Relaxed crystal structures

Zr6ON (P-31c), relaxed in r2SCAN:
{"group": "P-31c", "cell": {"a": 5.696, "c": 10.337}, "sites": [["Zr", "12i", 0.0069, 0.3302, 0.1236], ["O", "2c", "1/3", "2/3", 0.25], ["N", "2a", 0, 0, 0.25]]}

Ti6ON (P-31c), relaxed in r2SCAN:
{"group": "P-31c", "cell": {"a": 5.129, "c": 9.602}, "sites": [["Ti", "12i", 0.0101, 0.3318, 0.1235], ["O", "2c", "1/3", "2/3", 0.25], ["N", "2b", 0, 0, 0]]}
